Relaxed structures: Pnma LaLuO3(001) on Pm-3m BaSnO3(110)

1 cell of LaLuO3(001) on 2 of BaSnO3(110), with [100] along [1-10]; the film is strained by −0.6% and −2.1% in the plane and +1.2% along its normal. The learned potential PET-MAD placed the film on the substrate, for up to three pairs of terminations. DFT then relaxed up to 6 Å on each side of the interface, with the rest of the substrate held and the rest of the film rigid, and the same atoms of each slab alone.

The interface (14 Ba, 14 La, 14 Lu, 84 O and 14 Sn atoms), relaxed in r2SCAN+rVV10:
140
Lattice="0 5.8312 0 -8.2465 0 0 0 0 53.76" pbc="T T F"
O -6.184 4.471 6.882
O -2.061 4.471 6.882
Ba -8.245 5.684 7.89
Ba -4.122 5.684 7.89
O -8.245 2.621 8.034
O -4.122 2.621 8.034
Sn -6.183 2.974 8.131
Sn -2.06 2.974 8.131
O -6.185 1.304 9.329
O -2.061 1.304 9.329
O -6.188 4.23 9.702
O -2.065 4.23 9.702
O -4.124 0.017 10.961
O -0.001 0.017 10.961
Ba -4.126 2.889 11.012
Ba -0.003 2.889 11.012
Sn -6.185 5.826 10.965
Sn -2.062 5.826 10.965
O -6.185 1.458 12.434
O -2.062 1.458 12.434
O -6.185 4.373 12.434
O -2.062 4.373 12.434
Ba -4.123 0 13.892
Ba 0 0 13.892
Sn -6.185 2.916 13.892
O -4.123 2.916 13.892
Sn -2.062 2.916 13.892
O 0 2.916 13.892
O -6.185 1.458 15.35
O -2.062 1.458 15.35
O -6.185 4.373 15.35
O -2.062 4.373 15.35
Sn -6.185 0 16.808
O -4.123 0 16.808
Sn -2.062 0 16.808
O 0 0 16.808
Ba -4.123 2.916 16.808
Ba 0 2.916 16.808
O -6.185 1.458 18.265
O -2.062 1.458 18.265
O -6.185 4.373 18.265
O -2.062 4.373 18.265
Ba -4.123 0 19.723
Ba 0 0 19.723
Sn -6.185 2.916 19.723
O -4.123 2.916 19.723
Sn -2.062 2.916 19.723
O 0 2.916 19.723
O -6.185 1.458 21.181
O -2.062 1.458 21.181
O -6.185 4.373 21.181
O -2.062 4.373 21.181
O 0 0.032 22.566
Ba -4.124 2.924 22.617
Ba 0 2.907 22.621
Sn -6.2 5.827 22.642
Sn -2.047 5.827 22.642
O -4.123 0.001 22.691
O -6.301 4.332 24.046
O -1.945 4.331 24.044
O -6.254 1.411 24.16
O -1.992 1.411 24.16
O -4.124 2.969 25.336
Ba -4.124 0.042 25.534
Ba -0.001 5.787 25.532
Sn -6.15 2.925 25.564
Sn -2.097 2.925 25.563
O -0.001 2.846 25.814
O -6.036 4.434 26.904
O -2.21 4.436 26.9
O -5.857 1.7 27.214
O -2.389 1.7 27.213
O 0 0.398 28.141
La 0 2.777 28.377
La -4.121 3.114 28.391
Lu -6.214 5.804 28.554
Lu -2.033 5.803 28.551
O -4.123 5.498 29.019
O -6.711 3.993 29.66
O -1.549 3.984 29.652
O -6.508 0.999 30.41
O -1.738 0.992 30.407
O -4.127 2.662 30.669
Lu -6.186 2.867 31.432
Lu -2.065 2.861 31.427
La -8.244 5.531 31.362
La -4.119 0.218 31.483
O -0.005 3.114 32.089
O -5.663 4.623 32.602
O -2.591 4.597 32.618
O -5.68 1.734 33.207
O -2.602 1.688 33.171
O -0.001 0.228 33.669
La -4.124 3.14 34.279
La -0.006 2.605 34.433
Lu -6.186 5.788 34.356
Lu -2.063 5.789 34.354
O -4.127 5.523 35.04
O -6.699 4.016 35.51
O -1.532 4.054 35.541
O -6.698 1.099 36.124
O -1.53 1.141 36.09
O -4.127 2.61 36.592
La -0.003 5.521 37.202
Lu -6.188 2.872 37.278
Lu -2.064 2.872 37.279
La -4.121 0.224 37.354
O -0.002 3.143 37.965
O -5.678 4.649 38.427
O -2.596 4.606 38.461
O -2.602 1.688 39.017
O -5.68 1.734 39.052
O -0.001 0.228 39.515
La -4.124 3.14 40.125
Lu -6.186 5.788 40.202
Lu -2.063 5.789 40.2
La -0.006 2.605 40.278
O -4.127 5.523 40.886
O -6.699 4.016 41.355
O -1.532 4.054 41.387
O -6.752 1.124 41.943
O -1.5 1.149 41.924
O -4.125 2.61 42.423
Lu -6.168 2.854 43.144
La -0.009 5.523 43.059
La -4.131 0.232 43.198
Lu -2.087 2.857 43.15
O -0.003 3.152 43.835
O -5.825 4.741 44.153
O -2.446 4.736 44.164
O -5.698 1.59 44.836
O -2.545 1.587 44.836
O -0.002 0.211 45.908
La -0.003 2.659 46.092
Lu -6.106 5.539 46.051
Lu -2.148 5.538 46.055
La -4.125 2.568 46.359
O -4.125 0.271 46.796
O -6.287 3.585 46.881
O -1.962 3.584 46.883

The strained slab of Pnma LaLuO3(001) alone (14 La, 14 Lu and 42 O atoms), relaxed in r2SCAN+rVV10:
70
Lattice="0 5.8312 0 -8.2465 0 0 0 0 33.6" pbc="T T F"
O -6.1 2.116 7.222
O -2.159 2.117 7.217
O -0.004 5.463 7.346
La -0.006 3.129 7.772
Lu -1.984 0.168 8.047
La -4.128 3.053 8.001
Lu -6.271 0.168 8.054
O -4.128 5.54 8.204
O -6.635 4.138 9.255
O -1.631 4.137 9.252
O -6.565 1.005 9.913
O -1.68 1.006 9.903
O -4.129 2.582 10.262
Lu -6.205 2.863 10.946
Lu -2.051 2.858 10.94
La -0.002 5.503 10.897
La -4.12 0.177 11.009
O -0.007 3.101 11.628
O -5.643 4.606 12.132
O -2.611 4.582 12.147
O -5.682 1.711 12.73
O -2.604 1.665 12.694
O -0.003 0.204 13.192
La -4.126 3.117 13.802
Lu -6.188 5.766 13.879
Lu -2.065 5.766 13.877
La -0.008 2.582 13.956
O -4.129 5.5 14.563
O -6.702 3.993 15.033
O -1.535 4.031 15.064
O -6.7 1.076 15.647
O -1.533 1.118 15.613
O -4.129 2.587 16.115
La -0.005 5.498 16.725
Lu -6.19 2.849 16.801
Lu -2.067 2.849 16.802
La -4.123 0.201 16.877
O -0.005 3.12 17.488
O -5.681 4.626 17.95
O -2.599 4.583 17.984
O -2.604 1.665 18.54
O -5.682 1.711 18.575
O -0.003 0.204 19.038
La -4.126 3.117 19.648
Lu -6.188 5.766 19.724
Lu -2.065 5.766 19.723
La -0.008 2.582 19.801
O -4.129 5.5 20.408
O -6.702 3.993 20.878
O -1.535 4.031 20.91
O -1.502 1.126 21.447
O -6.754 1.101 21.465
O -4.127 2.587 21.946
La -0.011 5.5 22.582
La -4.133 0.209 22.721
Lu -6.17 2.831 22.667
Lu -2.089 2.834 22.673
O -0.005 3.129 23.358
O -5.828 4.718 23.676
O -2.448 4.713 23.687
O -5.7 1.567 24.358
O -2.547 1.564 24.359
O -0.004 0.188 25.431
La -0.005 2.636 25.614
Lu -6.109 5.516 25.574
Lu -2.15 5.515 25.578
La -4.128 2.545 25.882
O -4.128 0.248 26.319
O -6.289 3.562 26.404
O -1.965 3.561 26.406
